Computed properties of K2MgSnO4 (P-6m2)

This crystal was modelled from Na2MgSnO4 (P-6m2; itself a randomly generated crystal) by replacing Na by K.

LDA: plane-wave DFT (VASP), gave the structure

Computing times, on virtual CPUs of a shared server
Method | k-points | One run
LDA (VASP) | 12×12×4 | 1.8 min on 6 CPUs
One run is the wall time to compute the 8-atom cell from scratch, at fixed geometry with those k-points, plus any analysis of its bands, orbitals and charges, which differs between methods.

The cell's proportions changed by 36% as it relaxed. The density of states is a broadened average over interpolated bands, and can be 20% or more from the value at the Fermi level itself. The orbitals' densities at the program's own Fermi level add up to more than the LDA density of states. Two such values in three are over 10% too low, and some by half.

{"space_group": "P-6m2 (No. 187)", "abc_angstrom": [3.616, 3.616, 12.18], "angles": [90, 90, 120], "sites": [["O", "1a", 0, 0, 0], ["O", "2i", 0.6667, 0.3333, 0.3413], ["O", "1b", 0, 0, 0.5], ["K", "2g", 0, 0, 0.251], ["Mg", "1e", 0.6667, 0.3333, 0], ["Sn", "1f", 0.6667, 0.3333, 0.5]]}

Property | LDA
Formation energy (eV/atom) | −1.735
Volume per atom (Å³) | 17.24
Density of states at E_F (states/eV per atom) | 0.20

It has no band gap in LDA, and the states at the Fermi level are mainly O p. The machine-learned potential SevenNet-0 has no result, as it relaxes the crystal to another structure.